Relaxed structures from a DFT study of an N vacancy near the interface of pseudomorphic Al0.25Ga0.75N on GaN(0001)

They can include metastable forms and reference structures, such as a clean host or a free molecule. Learned potentials proposed many of the starting structures, and made any amorphous part.

A periodic cell (Al20Ga140N159, charge -3), relaxed in r2SCAN:
319
Lattice="12.7344 0 0 0 11.0283 0 0 0 25.7721" pbc="T T T"
N 3.052 7.437 0.59
N 12.679 7.372 0.646
N 9.532 1.837 0.67
N 3.183 1.876 0.68
N 6.353 1.857 0.716
N 12.717 1.861 0.71
N 1.586 4.607 0.706
N 7.949 4.597 0.715
N 11.131 4.603 0.711
N 6.293 7.332 0.704
N 9.512 7.359 0.71
N 4.761 10.12 0.709
N 7.923 10.099 0.728
N 11.112 10.118 0.709
N 1.553 10.159 0.694
N 4.767 4.675 0.761
Ga 4.763 0.931 1.349
Ga 11.127 0.93 1.341
Ga 1.59 0.961 1.345
Ga 9.54 3.671 1.345
Ga 11.114 6.446 1.341
Ga 1.539 6.46 1.304
Ga 3.142 9.231 1.318
Ga 12.714 9.202 1.329
Ga 7.942 0.916 1.351
Ga 3.203 3.719 1.382
Ga 6.349 3.7 1.372
Ga 12.732 3.695 1.354
Ga 7.91 6.438 1.355
Ga 6.329 9.15 1.382
Ga 9.525 9.191 1.357
Ga 4.588 6.559 1.48
N 4.791 0.9 3.299
N 7.968 0.856 3.302
N 11.157 0.915 3.293
N 1.62 0.966 3.295
N 6.444 3.607 3.302
N 9.593 3.642 3.295
N 0.037 3.684 3.3
N 3.301 3.765 3.332
N 1.559 6.438 3.254
N 8.024 6.396 3.291
N 11.159 6.431 3.291
N 6.333 9.042 3.333
N -0.001 9.203 3.281
N 3.156 9.243 3.262
N 9.554 9.175 3.304
Ga 3.282 7.315 3.66
Ga 0.015 1.849 3.931
Ga 6.387 1.8 3.939
Ga 9.555 1.806 3.935
Ga 3.233 1.89 3.935
Ga 1.649 4.614 3.919
Ga 8.004 4.564 3.933
Ga 11.172 4.592 3.928
Ga 9.566 7.338 3.937
Ga 0.013 7.362 3.924
Ga 7.925 10.028 3.937
Ga 1.592 10.136 3.92
Ga 4.78 10.068 3.921
Ga 11.142 10.106 3.929
Ga 5.002 4.76 4.009
Ga 6.306 7.063 4.005
N 3.247 7.317 5.749
N 0.016 1.83 5.887
N 3.201 1.826 5.888
N 6.389 1.814 5.897
N 9.567 1.822 5.889
N 1.617 4.584 5.878
N 7.987 4.576 5.897
N 11.165 4.585 5.885
N 0.027 7.347 5.877
N 9.579 7.337 5.894
N 1.607 10.098 5.875
N 4.795 10.096 5.88
N 7.974 10.09 5.891
N 11.155 10.099 5.885
N 4.804 4.551 5.971
N 6.41 7.343 5.965
Ga 1.613 0.906 6.513
Ga 4.789 0.901 6.52
Ga 7.977 0.896 6.524
Ga 11.161 0.908 6.521
Ga 6.4 3.648 6.548
Ga 0.027 3.672 6.516
Ga 3.203 3.66 6.527
Ga 9.576 3.661 6.524
Ga 1.65 6.435 6.462
Ga 4.8 6.413 6.521
Ga 7.992 6.413 6.545
Ga 11.174 6.423 6.519
Ga 3.207 9.144 6.461
Ga 0.018 9.182 6.513
Ga 6.383 9.175 6.527
Ga 9.565 9.174 6.525
N 1.619 6.429 8.441
N 3.198 9.169 8.444
N 1.607 0.907 8.473
N 4.788 0.907 8.479
N 7.977 0.905 8.483
N 11.159 0.909 8.479
N 0.018 3.668 8.477
N 3.193 3.662 8.489
N 6.394 3.658 8.506
N 9.573 3.663 8.482
N 4.787 6.424 8.488
N 7.985 6.416 8.501
N 11.164 6.423 8.477
N 0.014 9.182 8.471
N 6.381 9.186 8.49
N 9.566 9.179 8.485
Ga 0.018 1.828 9.109
Ga 3.196 1.827 9.112
Ga 6.382 1.818 9.121
Ga 9.567 1.826 9.114
Ga 1.61 4.596 9.102
Ga 4.789 4.584 9.108
Ga 7.983 4.581 9.128
Ga 11.161 4.586 9.113
Ga 0.027 7.341 9.094
Ga 3.199 7.342 9.108
Ga 6.383 7.342 9.106
Ga 9.573 7.34 9.12
Ga 1.611 10.095 9.095
Ga 4.782 10.095 9.103
Ga 7.971 10.098 9.119
Ga 11.16 10.1 9.113
N 0.009 1.83 11.071
N 3.191 1.831 11.069
N 6.375 1.824 11.08
N 9.56 1.831 11.071
N 1.602 4.595 11.067
N 4.782 4.589 11.073
N 7.973 4.588 11.086
N 11.15 4.59 11.073
N 0.013 7.345 11.057
N 3.191 7.344 11.07
N 6.377 7.345 11.069
N 9.563 7.344 11.079
N 1.6 10.103 11.061
N 4.782 10.102 11.068
N 7.966 10.104 11.079
N 11.155 10.105 11.073
Ga 1.601 0.911 11.704
Ga 4.78 0.91 11.708
Ga 7.97 0.913 11.713
Ga 11.151 0.914 11.708
Ga 0.011 3.671 11.694
Ga 3.191 3.669 11.703
Ga 6.374 3.668 11.698
Ga 9.562 3.667 11.713
Ga 1.599 6.43 11.707
Ga 4.785 6.428 11.704
Ga 7.967 6.429 11.71
Ga 11.158 6.429 11.706
Ga 0.011 9.181 11.701
Ga 3.19 9.184 11.695
Ga 6.373 9.181 11.705
Ga 9.561 9.185 11.7
N 0.004 3.674 13.647
N 3.186 9.188 13.647
N 1.626 0.933 13.67
N 4.747 0.934 13.674
N 7.994 0.935 13.677
N 11.114 0.935 13.674
N 3.186 3.638 13.671
N 9.556 3.637 13.677
N 6.37 3.673 13.651
N 1.563 6.449 13.672
N 4.81 6.449 13.671
N 7.931 6.449 13.676
N 11.179 6.449 13.672
N 0.004 9.151 13.669
N 6.37 9.152 13.673
N 9.555 9.188 13.651
Ga 0.003 1.837 14.284
Al 3.185 1.836 14.27
Ga 6.369 1.836 14.287
Al 9.553 1.836 14.276
Ga 1.594 4.593 14.284
Ga 4.778 4.593 14.283
Ga 7.961 4.593 14.286
Ga 11.147 4.593 14.285
Al 0.002 7.351 14.272
Ga 3.187 7.351 14.284
Al 6.369 7.35 14.272
Ga 9.554 7.351 14.285
Ga 1.595 10.107 14.283
Ga 4.777 10.107 14.285
Ga 7.962 10.107 14.286
Ga 11.145 10.107 14.284
N 3.18 1.84 16.166
N 9.546 1.84 16.171
N 6.363 1.877 16.247
N 12.73 1.877 16.244
N 1.556 4.579 16.244
N 4.803 4.579 16.245
N 7.923 4.579 16.247
N 11.169 4.579 16.246
N 3.179 7.391 16.245
N 6.363 7.354 16.168
N 9.546 7.391 16.246
N 12.729 7.354 16.168
N 1.619 10.094 16.244
N 4.74 10.094 16.246
N 7.986 10.093 16.247
N 11.106 10.093 16.246
Ga 1.594 0.927 16.845
Ga 4.765 0.926 16.847
Ga 7.96 0.925 16.85
Ga 11.132 0.925 16.848
Ga 3.18 3.671 16.844
Al 6.363 3.678 16.844
Ga 9.545 3.671 16.849
Al 12.729 3.678 16.842
Ga 1.58 6.439 16.845
Ga 4.777 6.439 16.845
Ga 7.947 6.438 16.848
Ga 11.143 6.439 16.846
Al 3.179 9.193 16.841
Ga 6.363 9.185 16.846
Al 9.545 9.192 16.844
Ga 12.729 9.186 16.844
N 6.359 3.682 18.736
N 12.723 3.682 18.733
N 3.174 9.199 18.733
N 9.539 9.195 18.736
N 1.617 0.948 18.803
N 4.733 0.947 18.806
N 7.982 0.944 18.809
N 11.098 0.945 18.807
N 3.176 3.643 18.802
N 9.539 3.643 18.809
N 1.546 6.458 18.803
N 4.799 6.458 18.803
N 7.914 6.457 18.806
N 11.162 6.458 18.804
N 6.358 9.157 18.804
N 12.723 9.159 18.802
Al 3.175 1.846 19.41
Al 9.539 1.844 19.413
Ga 6.357 1.853 19.416
Ga 12.724 1.851 19.41
Ga 1.577 4.595 19.406
Ga 4.771 4.598 19.41
Ga 7.941 4.598 19.416
Ga 11.137 4.597 19.41
Ga 3.172 7.366 19.405
Al 6.356 7.359 19.409
Ga 9.537 7.365 19.413
Al 12.72 7.359 19.403
Ga 1.585 10.116 19.403
Ga 4.762 10.114 19.407
Ga 7.953 10.112 19.414
Ga 11.124 10.112 19.41
N 9.533 1.846 21.299
N 3.171 1.852 21.297
N 6.349 7.362 21.294
N 12.709 7.364 21.286
N 6.353 1.891 21.374
N 12.717 1.887 21.366
N 1.544 4.579 21.36
N 4.794 4.587 21.364
N 7.907 4.586 21.375
N 11.159 4.585 21.366
N 3.163 7.404 21.36
N 9.527 7.4 21.37
N 1.604 10.108 21.357
N 4.732 10.104 21.361
N 7.972 10.099 21.371
N 11.088 10.099 21.366
Ga 1.585 0.94 21.974
Ga 4.753 0.935 21.979
Ga 7.948 0.931 21.982
Ga 11.119 0.933 21.976
Ga 3.174 3.682 21.982
Al 6.347 3.69 21.988
Ga 9.533 3.677 21.979
Al 12.718 3.686 21.973
Ga 1.558 6.443 21.953
Ga 4.763 6.448 21.97
Ga 7.927 6.448 21.986
Ga 11.127 6.447 21.971
Al 3.166 9.212 21.955
Ga 6.348 9.187 21.982
Al 9.53 9.199 21.979
Ga 12.716 9.194 21.967
N 3.161 9.233 23.831
N 7.972 0.946 23.935
N 1.614 0.968 23.925
N 4.723 0.957 23.931
N 11.089 0.951 23.928
N 9.531 3.643 23.931
N 3.177 3.66 23.936
N 6.338 3.698 23.879
N 12.716 3.689 23.861
N 1.51 6.457 23.893
N 4.774 6.475 23.914
N 7.885 6.466 23.94
N 11.144 6.464 23.921
N 6.342 9.15 23.935
N 9.524 9.201 23.867
N 12.713 9.166 23.917
Al 9.53 1.844 24.549
Ga 6.348 1.861 24.545
Ga 12.717 1.859 24.537
Ga 1.573 4.606 24.533
Ga 7.934 4.603 24.547
Ga 11.128 4.604 24.537
Ga 3.132 7.39 24.471
Ga 9.518 7.366 24.54
Al 12.703 7.366 24.529
Ga 1.574 10.132 24.524
Ga 4.753 10.121 24.537
Ga 11.115 10.117 24.535
Al 3.173 1.865 24.556
Ga 4.759 4.638 24.579
Al 6.317 7.353 24.578
Ga 7.932 10.109 24.551

A periodic cell (Al20Ga140N159, charge -3), relaxed in r2SCAN:
319
Lattice="12.7344 0 0 0 11.0283 0 0 0 25.7721" pbc="T T T"
N 6.5 7.435 0.549
N 0.017 1.837 0.717
N 3.195 1.853 0.67
N 6.366 1.877 0.728
N 9.565 1.858 0.664
N 1.594 4.596 0.714
N 7.957 4.606 0.706
N 11.154 4.601 0.712
N 0.036 7.356 0.665
N 9.602 7.373 0.694
N 1.629 10.097 0.728
N 4.784 10.118 0.708
N 11.167 10.117 0.709
N 7.997 10.158 0.696
N 4.782 4.67 0.753
N 3.256 7.33 0.751
Ga 4.775 0.929 1.348
Ga 11.145 0.929 1.341
Ga 7.968 0.959 1.345
Ga 9.549 3.688 1.341
Ga 11.178 6.445 1.341
Ga 7.997 6.46 1.305
Ga 0.022 9.184 1.345
Ga 6.406 9.22 1.306
Ga 9.567 9.207 1.342
Ga 1.617 0.914 1.351
Ga 0.007 3.676 1.356
Ga 3.198 3.693 1.357
Ga 6.343 3.726 1.391
Ga 1.627 6.436 1.355
Ga 3.219 9.153 1.393
Ga 4.971 6.55 1.475
N 1.586 0.855 3.302
N 4.754 0.9 3.298
N 11.122 0.915 3.292
N 7.931 0.966 3.295
N 3.107 3.61 3.292
N 12.69 3.643 3.303
N 9.511 3.681 3.292
N 6.245 3.77 3.339
N 1.521 6.396 3.291
N 7.987 6.439 3.255
N 11.128 6.431 3.292
N 3.217 9.043 3.341
N 6.391 9.236 3.255
N 9.548 9.206 3.29
N 12.73 9.173 3.296
Ga 6.263 7.31 3.667
Ga 3.163 1.805 3.941
Ga 9.533 1.85 3.934
Ga 12.729 1.804 3.931
Ga 6.313 1.891 3.931
Ga 1.545 4.565 3.932
Ga 7.902 4.616 3.92
Ga 11.109 4.592 3.927
Ga 12.716 7.339 3.94
Ga 9.535 7.362 3.921
Ga 1.622 10.027 3.937
Ga 4.771 10.067 3.922
Ga 7.952 10.135 3.92
Ga 11.144 10.106 3.929
Ga 4.546 4.767 4.006
Ga 3.241 7.063 4.007
N 6.302 7.319 5.753
N 3.161 1.817 5.897
N 6.347 1.829 5.885
N 9.533 1.831 5.888
N 12.717 1.822 5.887
N 1.562 4.577 5.895
N 7.933 4.586 5.877
N 11.117 4.586 5.884
N 9.523 7.348 5.876
N 12.705 7.339 5.896
N 1.575 10.091 5.891
N 4.755 10.097 5.88
N 7.941 10.1 5.874
N 11.129 10.1 5.885
N 4.745 4.556 5.967
N 3.137 7.344 5.967
Ga 1.572 0.898 6.523
Ga 4.76 0.902 6.519
Ga 7.936 0.908 6.513
Ga 11.123 0.909 6.521
Ga 3.15 3.651 6.546
Ga 6.345 3.663 6.526
Ga 9.522 3.674 6.516
Ga 12.707 3.662 6.523
Ga 1.556 6.414 6.546
Ga 4.749 6.416 6.523
Ga 7.9 6.437 6.463
Ga 11.109 6.425 6.519
Ga 6.343 9.145 6.463
Ga 3.167 9.176 6.528
Ga 9.53 9.183 6.513
Ga 12.718 9.176 6.525
N 7.932 6.429 8.442
N 6.352 9.171 8.442
N 1.573 0.907 8.481
N 4.762 0.908 8.478
N 7.943 0.908 8.471
N 11.126 0.91 8.478
N 3.156 3.66 8.501
N 6.357 3.663 8.491
N 9.532 3.669 8.474
N 12.712 3.664 8.484
N 1.565 6.417 8.501
N 4.763 6.425 8.489
N 11.12 6.424 8.476
N 3.168 9.187 8.493
N 9.536 9.182 8.473
N 12.718 9.181 8.482
Ga 3.168 1.821 9.117
Ga 6.354 1.826 9.114
Ga 9.532 1.83 9.106
Ga 12.717 1.826 9.116
Ga 1.569 4.582 9.128
Ga 4.758 4.585 9.108
Ga 7.942 4.596 9.103
Ga 11.121 4.587 9.113
Ga 3.167 7.342 9.109
Ga 6.351 7.344 9.105
Ga 9.523 7.341 9.097
Ga 12.711 7.343 9.117
Ga 1.576 10.1 9.119
Ga 4.77 10.096 9.104
Ga 7.936 10.096 9.095
Ga 11.127 10.101 9.112
N 3.172 1.828 11.073
N 6.356 1.828 11.074
N 9.538 1.833 11.064
N 12.722 1.829 11.075
N 1.579 4.588 11.085
N 4.76 4.59 11.073
N 7.95 4.595 11.067
N 11.127 4.591 11.073
N 3.17 7.343 11.074
N 6.357 7.348 11.064
N 9.536 7.343 11.062
N 12.719 7.347 11.073
N 1.576 10.104 11.078
N 4.77 10.103 11.068
N 7.943 10.104 11.061
N 11.132 10.105 11.072
Ga 1.582 0.913 11.713
Ga 4.765 0.911 11.708
Ga 7.95 0.912 11.704
Ga 11.128 0.915 11.708
Ga 3.174 3.667 11.709
Ga 6.357 3.672 11.692
Ga 9.537 3.67 11.705
Ga 12.72 3.67 11.702
Ga 1.578 6.429 11.71
Ga 4.766 6.428 11.704
Ga 7.946 6.43 11.706
Ga 11.128 6.429 11.707
Ga 3.175 9.184 11.694
Ga 6.358 9.182 11.706
Ga 9.537 9.184 11.69
Ga 12.722 9.183 11.711
N 6.364 3.674 13.646
N 3.18 9.189 13.647
N 9.546 9.188 13.644
N 1.618 0.935 13.676
N 4.74 0.934 13.673
N 7.987 0.934 13.67
N 11.107 0.935 13.673
N 3.179 3.637 13.675
N 9.546 3.638 13.671
N 12.729 3.673 13.652
N 1.555 6.449 13.675
N 4.803 6.449 13.671
N 7.923 6.45 13.672
N 11.168 6.449 13.672
N 6.364 9.152 13.672
N 12.73 9.152 13.675
Al 3.18 1.836 14.274
Ga 6.364 1.837 14.283
Al 9.546 1.836 14.271
Ga 12.73 1.837 14.288
Ga 1.587 4.593 14.286
Ga 4.773 4.593 14.284
Ga 7.954 4.593 14.284
Ga 11.138 4.593 14.286
Ga 3.18 7.351 14.284
Al 6.363 7.351 14.271
Ga 9.546 7.352 14.284
Al 12.73 7.35 14.273
Ga 1.589 10.107 14.286
Ga 4.771 10.107 14.285
Ga 7.956 10.107 14.284
Ga 11.137 10.107 14.284
N 3.184 1.84 16.169
N 9.552 1.84 16.167
N 0.001 1.876 16.248
N 6.368 1.877 16.243
N 1.561 4.579 16.247
N 4.807 4.579 16.245
N 7.929 4.579 16.244
N 11.176 4.579 16.247
N 0.001 7.354 16.169
N 3.185 7.39 16.245
N 6.368 7.354 16.167
N 9.553 7.391 16.245
N 1.624 10.093 16.247
N 4.745 10.094 16.246
N 7.992 10.094 16.245
N 11.113 10.094 16.245
Ga 1.6 0.924 16.85
Ga 4.77 0.926 16.847
Ga 7.966 0.927 16.845
Ga 11.138 0.925 16.848
Al 0.003 3.678 16.845
Ga 3.185 3.671 16.848
Al 6.368 3.678 16.841
Ga 9.553 3.671 16.846
Ga 1.588 6.439 16.848
Ga 4.783 6.439 16.845
Ga 7.955 6.439 16.845
Ga 11.152 6.439 16.847
Ga 0.002 9.185 16.848
Al 3.185 9.192 16.843
Ga 6.369 9.186 16.845
Al 9.554 9.193 16.841
N 0.009 3.681 18.738
N 6.373 3.681 18.731
N 3.19 9.196 18.733
N 9.561 9.198 18.732
N 1.634 0.944 18.809
N 4.748 0.946 18.806
N 8 0.948 18.803
N 11.117 0.944 18.807
N 3.19 3.643 18.807
N 9.56 3.643 18.804
N 1.567 6.457 18.806
N 4.817 6.458 18.803
N 7.935 6.458 18.804
N 11.188 6.458 18.805
N 0.01 9.157 18.807
N 6.375 9.159 18.804
Al 3.191 1.846 19.414
Al 9.559 1.845 19.409
Ga 0.009 1.85 19.414
Ga 6.374 1.853 19.411
Ga 1.595 4.598 19.416
Ga 4.789 4.598 19.409
Ga 7.96 4.595 19.405
Ga 11.158 4.597 19.411
Al 0.012 7.358 19.412
Ga 3.192 7.365 19.41
Al 6.376 7.359 19.405
Ga 9.563 7.366 19.404
Ga 1.607 10.111 19.414
Ga 4.774 10.114 19.407
Ga 7.975 10.115 19.404
Ga 11.147 10.112 19.41
N 9.564 1.848 21.296
N 3.195 1.85 21.302
N 0.02 7.361 21.299
N 6.384 7.364 21.29
N 0.014 1.884 21.371
N 6.377 1.889 21.368
N 1.573 4.586 21.374
N 4.82 4.586 21.364
N 7.936 4.579 21.36
N 11.19 4.584 21.367
N 3.199 7.4 21.364
N 9.572 7.402 21.358
N 1.641 10.098 21.372
N 4.749 10.103 21.362
N 8.011 10.106 21.358
N 11.127 10.1 21.367
Ga 1.613 0.93 21.982
Ga 4.78 0.934 21.979
Ga 7.976 0.939 21.974
Ga 11.149 0.932 21.976
Al 0.015 3.684 21.979
Ga 3.2 3.681 21.987
Al 6.375 3.689 21.98
Ga 9.563 3.678 21.974
Ga 1.606 6.447 21.985
Ga 4.797 6.447 21.969
Ga 7.975 6.442 21.953
Ga 11.169 6.446 21.972
Ga 0.017 9.191 21.979
Al 3.199 9.195 21.981
Ga 6.381 9.203 21.954
Al 9.566 9.202 21.968
N 1.646 0.945 23.936
N 4.755 0.955 23.931
N 8.005 0.966 23.926
N 11.122 0.95 23.93
N 9.566 3.648 23.926
N 0.017 3.683 23.868
N 3.208 3.655 23.942
N 6.372 3.698 23.87
N 1.592 6.465 23.939
N 4.845 6.473 23.913
N 7.965 6.457 23.893
N 11.208 6.463 23.923
N 0.023 9.159 23.932
N 3.205 9.189 23.871
N 6.388 9.188 23.894
N 9.57 9.206 23.855
Ga 0.018 1.848 24.541
Ga 6.375 1.868 24.549
Al 9.565 1.853 24.544
Ga 1.605 4.602 24.545
Ga 7.965 4.606 24.532
Ga 11.162 4.603 24.537
Al 0.03 7.36 24.548
Al 6.415 7.383 24.482
Ga 9.577 7.37 24.523
Ga 4.787 10.118 24.535
Ga 7.982 10.13 24.524
Ga 11.159 10.116 24.535
Al 3.201 1.854 24.553
Ga 4.797 4.634 24.573
Ga 3.231 7.356 24.572
Ga 1.625 10.107 24.551

A periodic cell (Al20Ga140N159, charge -2, net moment 1 μB), relaxed in r2SCAN:
319
Lattice="12.7344 0 0 0 11.0283 0 0 0 25.7721" pbc="T T T"
N 3.18 1.834 0.665
N 6.369 1.822 0.703
N 9.544 1.832 0.669
N 12.729 1.845 0.713
N 1.593 4.597 0.71
N 4.779 4.55 0.662
N 7.957 4.591 0.708
N 11.142 4.593 0.714
N 6.318 7.321 0.692
N 9.53 7.345 0.72
N 3.15 7.371 0.669
N 12.722 7.35 0.669
N 1.578 10.118 0.704
N 4.769 10.105 0.707
N 7.944 10.088 0.718
N 11.13 10.106 0.715
Ga 1.595 0.928 1.344
Ga 4.769 0.916 1.341
Ga 7.957 0.904 1.345
Ga 11.134 0.922 1.343
Ga 3.197 3.674 1.346
Ga 6.366 3.663 1.342
Ga 9.546 3.669 1.345
Ga 1.594 6.446 1.348
Ga 11.137 6.437 1.348
Ga 3.173 9.192 1.342
Ga 12.729 9.185 1.341
Ga 0.006 3.684 1.355
Ga 4.699 6.38 1.45
Ga 7.917 6.432 1.363
Ga 6.344 9.151 1.361
Ga 9.539 9.181 1.358
N 4.783 0.923 3.293
N 7.972 0.892 3.297
N 11.149 0.927 3.296
N 1.6 0.956 3.296
N 6.424 3.625 3.28
N 0.024 3.7 3.303
N 3.239 3.716 3.297
N 9.569 3.676 3.297
N 7.927 6.444 3.309
N 11.153 6.446 3.3
N 1.643 6.468 3.3
N 6.353 9.147 3.308
N -0.001 9.201 3.294
N 9.553 9.186 3.305
N 3.161 9.262 3.28
Ga 6.379 1.821 3.931
Ga 9.55 1.836 3.932
Ga 0.008 1.86 3.93
Ga 3.21 1.873 3.931
Ga 1.639 4.626 3.924
Ga 7.964 4.603 3.926
Ga 11.157 4.606 3.931
Ga 4.896 4.735 3.855
Ga 9.531 7.348 3.934
Ga 0.032 7.362 3.933
Ga 3.352 7.391 3.87
Ga 1.585 10.138 3.93
Ga 4.779 10.105 3.927
Ga 7.943 10.075 3.934
Ga 11.141 10.112 3.933
Ga 6.191 7.249 3.996
N 0.003 1.847 5.888
N 3.189 1.846 5.888
N 6.374 1.84 5.89
N 9.556 1.842 5.889
N 1.599 4.603 5.884
N 4.782 4.605 5.877
N 7.97 4.598 5.889
N 11.15 4.601 5.889
N 0.005 7.36 5.889
N 3.189 7.359 5.887
N 9.559 7.354 5.892
N 1.592 10.121 5.888
N 4.78 10.118 5.89
N 7.963 10.113 5.892
N 11.144 10.114 5.89
N 6.387 7.365 5.968
Ga 1.599 0.929 6.518
Ga 4.779 0.925 6.52
Ga 7.963 0.922 6.521
Ga 11.148 0.924 6.52
Ga 0.011 3.686 6.518
Ga 3.2 3.691 6.505
Ga 6.366 3.687 6.509
Ga 9.556 3.681 6.519
Ga 1.607 6.444 6.508
Ga 4.779 6.438 6.526
Ga 7.969 6.435 6.533
Ga 11.15 6.44 6.518
Ga 0.005 9.197 6.52
Ga 3.188 9.191 6.513
Ga 6.37 9.2 6.535
Ga 9.551 9.191 6.524
N 1.595 0.925 8.478
N 4.778 0.925 8.48
N 7.964 0.923 8.481
N 11.147 0.923 8.479
N 0.004 3.681 8.48
N 3.187 3.681 8.475
N 6.372 3.68 8.479
N 9.557 3.679 8.48
N 1.594 6.437 8.477
N 4.775 6.435 8.494
N 7.97 6.432 8.496
N 11.148 6.438 8.479
N 0.003 9.195 8.48
N 3.186 9.197 8.481
N 6.369 9.203 8.496
N 9.554 9.194 8.486
Ga 0.004 1.842 9.111
Ga 3.187 1.846 9.107
Ga 6.37 1.842 9.11
Ga 9.555 1.842 9.11
Ga 1.599 4.601 9.108
Ga 4.777 4.598 9.11
Ga 7.964 4.596 9.115
Ga 11.146 4.6 9.111
Ga 0.006 7.355 9.108
Ga 3.185 7.356 9.11
Ga 6.371 7.356 9.105
Ga 9.557 7.353 9.118
Ga 1.595 10.115 9.11
Ga 4.776 10.117 9.116
Ga 7.961 10.115 9.118
Ga 11.147 10.113 9.113
N 0.001 1.839 11.072
N 3.184 1.841 11.067
N 6.368 1.838 11.073
N 9.553 1.841 11.068
N 1.595 4.599 11.072
N 4.774 4.597 11.074
N 7.963 4.596 11.077
N 11.142 4.599 11.073
N 0.001 7.355 11.067
N 3.183 7.353 11.074
N 6.369 7.355 11.069
N 9.554 7.353 11.078
N 1.589 10.114 11.072
N 4.777 10.115 11.078
N 7.96 10.114 11.079
N 11.146 10.114 11.074
Ga 1.594 0.923 11.706
Ga 4.774 0.924 11.707
Ga 7.962 0.923 11.709
Ga 11.142 0.923 11.707
Ga 0.002 3.679 11.695
Ga 3.184 3.677 11.706
Ga 6.368 3.678 11.697
Ga 9.553 3.676 11.708
Ga 1.591 6.437 11.706
Ga 4.778 6.437 11.703
Ga 7.958 6.436 11.706
Ga 11.146 6.437 11.708
Ga 0.001 9.191 11.707
Ga 3.183 9.193 11.697
Ga 6.367 9.191 11.706
Ga 9.553 9.193 11.699
N -0.001 3.677 13.646
N 6.367 3.677 13.649
N 3.182 9.191 13.648
N 9.551 9.191 13.65
N 1.622 0.938 13.671
N 4.743 0.939 13.672
N 7.99 0.939 13.673
N 11.111 0.938 13.672
N 3.182 3.641 13.671
N 9.551 3.64 13.673
N 1.559 6.452 13.671
N 4.806 6.452 13.67
N 7.928 6.452 13.672
N 11.174 6.452 13.672
N -0.001 9.155 13.672
N 6.367 9.155 13.672
Ga -0.001 1.84 14.284
Al 3.182 1.839 14.271
Ga 6.366 1.839 14.285
Al 9.55 1.839 14.273
Ga 1.59 4.596 14.283
Ga 4.775 4.596 14.283
Ga 7.958 4.596 14.284
Ga 11.142 4.596 14.284
Al -0.001 7.353 14.272
Ga 3.183 7.353 14.283
Al 6.366 7.353 14.27
Ga 9.55 7.353 14.284
Ga 1.591 10.11 14.284
Ga 4.774 10.11 14.283
Ga 7.958 10.11 14.284
Ga 11.141 10.11 14.286
N 3.18 1.837 16.166
N 9.548 1.837 16.168
N 6.365 1.873 16.244
N 12.731 1.874 16.242
N 1.557 4.576 16.242
N 4.804 4.576 16.242
N 7.925 4.576 16.243
N 11.17 4.577 16.243
N 3.18 7.388 16.242
N 6.364 7.352 16.166
N 9.548 7.388 16.243
N 12.73 7.352 16.167
N 1.619 10.091 16.243
N 4.741 10.09 16.242
N 7.987 10.091 16.244
N 11.108 10.091 16.244
Ga 1.594 0.922 16.845
Ga 4.766 0.921 16.844
Ga 7.963 0.921 16.847
Ga 11.133 0.922 16.847
Ga 3.18 3.668 16.844
Al 6.364 3.675 16.841
Ga 9.548 3.668 16.847
Al 12.73 3.675 16.841
Ga 1.582 6.436 16.844
Ga 4.778 6.436 16.844
Ga 7.95 6.436 16.845
Ga 11.145 6.436 16.846
Al 3.18 9.19 16.84
Ga 6.364 9.182 16.845
Al 9.547 9.189 16.843
Ga 12.73 9.183 16.846
N 6.364 3.674 18.732
N 12.728 3.674 18.731
N 3.178 9.189 18.731
N 9.545 9.187 18.735
N 1.619 0.937 18.801
N 4.738 0.935 18.8
N 7.989 0.935 18.804
N 11.104 0.936 18.804
N 3.178 3.635 18.8
N 9.546 3.635 18.804
N 1.552 6.451 18.8
N 4.804 6.45 18.8
N 7.921 6.45 18.802
N 11.169 6.45 18.803
N 6.363 9.149 18.801
N 12.728 9.15 18.803
Al 3.179 1.835 19.404
Ga 6.363 1.841 19.408
Al 9.546 1.835 19.41
Ga 12.729 1.843 19.41
Ga 1.58 4.589 19.405
Ga 4.776 4.589 19.406
Ga 7.949 4.591 19.409
Ga 11.143 4.59 19.411
Al 6.362 7.35 19.406
Ga 3.178 7.357 19.406
Ga 9.544 7.356 19.413
Al 12.727 7.35 19.407
Ga 1.591 10.104 19.408
Ga 4.766 10.103 19.408
Ga 7.959 10.102 19.412
Ga 11.131 10.103 19.412
N 3.177 1.831 21.289
N 9.544 1.834 21.296
N 6.36 7.348 21.291
N 12.723 7.35 21.292
N 6.362 1.87 21.361
N 12.727 1.874 21.365
N 1.55 4.572 21.357
N 4.803 4.57 21.359
N 7.922 4.575 21.363
N 11.169 4.574 21.366
N 3.174 7.388 21.359
N 9.541 7.386 21.369
N 1.616 10.088 21.362
N 4.738 10.085 21.362
N 7.984 10.084 21.368
N 11.1 10.087 21.367
Ga 1.593 0.921 21.974
Ga 4.762 0.918 21.972
Ga 7.959 0.917 21.976
Ga 11.129 0.92 21.977
Ga 3.174 3.663 21.965
Al 6.364 3.67 21.967
Ga 9.544 3.665 21.977
Al 12.728 3.674 21.975
Ga 1.574 6.432 21.968
Ga 4.774 6.433 21.967
Ga 7.94 6.435 21.981
Ga 11.14 6.435 21.978
Al 3.176 9.189 21.968
Ga 6.359 9.173 21.98
Al 9.542 9.185 21.979
Ga 12.726 9.179 21.975
N 6.37 3.666 23.849
N 1.62 0.938 23.924
N 4.734 0.935 23.922
N 7.989 0.928 23.927
N 11.101 0.935 23.929
N 3.17 3.628 23.91
N 9.545 3.63 23.928
N 12.727 3.674 23.863
N 1.541 6.447 23.914
N 4.795 6.445 23.91
N 7.905 6.45 23.934
N 11.165 6.451 23.93
N 6.356 9.134 23.933
N 12.725 9.145 23.926
N 3.175 9.194 23.85
N 9.541 9.183 23.867
Al 3.179 1.837 24.544
Ga 6.362 1.837 24.533
Al 9.543 1.832 24.547
Ga 12.729 1.842 24.537
Ga 1.585 4.591 24.535
Ga 4.773 4.581 24.514
Ga 7.947 4.589 24.538
Ga 11.14 4.589 24.54
Ga 9.534 7.35 24.546
Al 12.726 7.347 24.547
Ga 3.171 7.355 24.518
Ga 1.589 10.105 24.533
Ga 4.764 10.102 24.537
Ga 7.949 10.094 24.544
Ga 11.129 10.101 24.539
Al 6.337 7.334 24.568
